Relaxed surfaces of NbGd7V7AlO32 (Cm)

Miller indices refer to the conventional cell with roughly a = 14.3 Å, b = 14.2 Å, c = 9.5 Å, beta = 138.5°. A slab's termination, or an adsorbate's site, needn't be the most stable one. Unless it was free, the lattice is the bulk crystal's, which may come from another functional.

A (010) slab (2 Al, 14 Gd, 2 Nb, 64 O and 14 V atoms, net moment 14 μB), relaxed in r2SCAN with the first 40 atoms held:
96
Lattice="9.5059 0 0 -1.1188 9.4985 0 0 0 28.9319" pbc="T T F"
Gd 9.404 0.078 12.815
O 2.284 0.703 12.815
Al 5.786 1.228 12.815
O 7.536 1.315 12.815
V 2.165 2.386 12.815
O 0.488 2.511 12.815
O 5.329 3.031 12.815
Gd 7.939 3.569 12.815
Nb 4.303 4.586 12.815
O 6.364 5.338 12.815
O 2.455 5.601 12.815
V 0.69 5.842 12.815
V 6.281 7.084 12.815
O 4.617 7.177 12.815
O 0.388 7.514 12.815
Gd 2.677 8.428 12.815
O 5.018 0.392 14.132
O 2.967 3.235 14.083
O -0.111 5.1 14.118
O 7.025 7.909 14.111
O 4.544 5.114 14.8
O 7.557 3.245 15.075
O 2.267 7.888 15.055
O 0.321 0.367 15.192
V 5.224 5.913 16.223
Gd 4.773 0.018 16.267
O 7.137 0.685 16.344
O 6.905 5.87 16.311
O 4.984 7.582 16.313
O 2.711 1.12 16.429
O 5.15 2.447 16.375
V 6.859 2.376 16.359
O 0.791 2.833 16.428
Gd 3.129 3.539 16.368
O 1.824 5.434 16.396
V 1.546 7.126 16.381
O -0.163 7.196 16.365
Gd 7.322 8.288 16.373
V 1.03 1.163 16.518
Gd -0.539 4.767 16.474
O 7.65 3.287 7.948
O 0.317 0.353 7.968
O 2.351 8.002 7.962
O 4.528 5.139 8.217
O -0.172 7.144 9.044
O 7.111 0.699 9.087
O 2.777 1.194 9.149
V 6.888 2.424 9.145
O 5.158 2.455 9.091
O 1.794 5.409 9.082
V 1.577 7.143 9.137
V 1.051 1.187 9.19
O 0.843 2.907 9.168
Gd 3.164 3.58 9.327
Gd -0.54 4.747 9.286
O 6.96 5.918 9.298
O 5.042 7.645 9.304
Gd 7.395 8.364 9.305
Gd 4.765 0.025 9.395
V 5.261 5.958 9.442
O 7.56 3.225 10.523
O 2.226 7.876 10.545
O 0.341 0.377 10.555
O 4.545 5.124 10.88
O 5.016 0.392 11.496
O 2.968 3.241 11.548
O -0.127 5.092 11.508
O 7.033 7.909 11.52
O 4.504 5.107 17.56
O 7.574 3.157 17.679
O 2.275 7.986 17.659
O 0.314 0.31 17.886
O 5.097 0.438 18.587
O -0.204 5.134 18.583
O 2.707 3.132 18.68
O 7.157 7.945 18.682
O 7.654 0.864 19.848
Nb -1.051 9.345 19.821
V 5.922 1.163 19.924
Gd 4.079 4.763 19.86
O 0.113 7.819 19.875
Gd 2.662 8.376 19.857
O 5.692 2.884 20.047
Gd 8.087 3.729 19.965
Al 0.505 5.981 19.977
O 2.284 6.117 20.025
O 2.205 0.57 20.107
V 2.038 2.315 20.06
O 6.511 5.532 20.131
V 6.425 7.223 20.083
O 4.745 7.333 20.075
O 0.292 2.036 20.16
O 5.136 0.361 21.147
O 7.388 8.268 21.134
O 2.794 3.184 21.23
O -0.274 5.009 21.164

A (20-1) slab (2 Al, 14 Gd, 2 Nb, 64 O and 14 V atoms, net moment 14 μB), relaxed in r2SCAN with the first 40 atoms held:
96
Lattice="9.523 0 0 -1.0927 9.4601 0 0 0 29.0607" pbc="T T F"
O 7.105 0.683 12.503
Al 1.055 1.184 12.511
O 2.793 1.155 12.489
O 0.827 2.907 12.489
Gd 3.077 3.453 12.54
O -0.137 7.136 12.503
Gd 4.681 0.065 12.553
V 6.887 2.369 12.555
O 5.199 2.469 12.59
Gd -0.473 4.658 12.553
O 1.856 5.448 12.59
V 1.563 7.113 12.555
Gd 7.369 8.27 12.575
O 6.937 5.827 12.653
O 4.993 7.56 12.653
V 5.242 5.882 12.762
O 0.241 0.27 13.765
O 7.62 3.168 13.883
O 2.273 7.933 13.883
O 4.585 5.145 14.245
O 5.094 0.46 14.829
O 2.847 3.195 14.822
O -0.128 5.113 14.829
O 6.992 7.847 14.816
Gd 0.035 0.04 15.984
O 2.389 0.734 16.142
O 7.454 1.249 16.11
V 5.754 1.336 16.114
V 2.16 2.424 16.131
O 0.455 2.457 16.142
O 5.389 3.065 16.133
Gd 7.969 3.603 16.115
O 2.427 5.706 16.133
V 0.667 5.87 16.114
O 0.386 7.548 16.11
Gd 2.665 8.33 16.115
O 6.486 5.373 16.194
O 4.593 7.059 16.194
V 6.316 7.088 16.155
Nb 4.278 4.8 16.302
O 2.842 3.189 7.595
O 5.152 0.393 7.71
O -0.201 5.163 7.71
O 7.386 8.289 7.829
O 2.077 0.538 8.749
O 0.296 2.125 8.749
V 2.115 2.373 8.809
O 5.736 2.933 8.822
O 6.658 5.534 8.826
O 2.255 6.034 8.822
O 4.733 7.249 8.826
V 5.909 1.193 8.938
V 0.507 6.007 8.938
V 6.462 7.251 8.862
O 7.663 1.018 9.052
Gd 8.023 3.602 9.067
O 0.132 7.729 9.052
Gd 2.658 8.384 9.067
Nb 0.058 0.065 9.195
Gd 4.257 4.777 9.155
O 2.826 3.171 10.156
O 5.067 0.488 10.251
O -0.096 5.089 10.251
O 7.095 7.961 10.27
O 0.32 0.359 10.987
O 7.59 3.222 11.213
O 2.33 7.91 11.213
O 4.529 5.082 11.375
O 3.001 3.368 17.336
O 5.105 0.468 17.396
O -0.121 5.125 17.396
O 7.087 7.953 17.363
O 4.633 5.199 18.036
O 0.348 0.391 18.294
O 7.589 3.22 18.324
O 2.328 7.908 18.324
Gd 7.378 8.28 19.64
V 1.029 1.155 19.697
O 5.155 2.388 19.727
V 6.882 2.421 19.714
Gd 3.149 3.533 19.684
Gd 8.904 4.779 19.676
O 1.78 5.395 19.727
Al 5.312 5.961 19.668
O 7.051 5.955 19.675
V 1.616 7.114 19.714
O 5.106 7.688 19.675
Gd 3.726 9.393 19.676
O 7.143 0.727 19.793
O 2.764 1.13 19.755
O 0.806 2.875 19.755
O -0.098 7.179 19.793
O 4.4 4.937 20.711
O 0.286 0.321 20.919
O 7.601 3.278 20.936
O 2.384 7.927 20.936
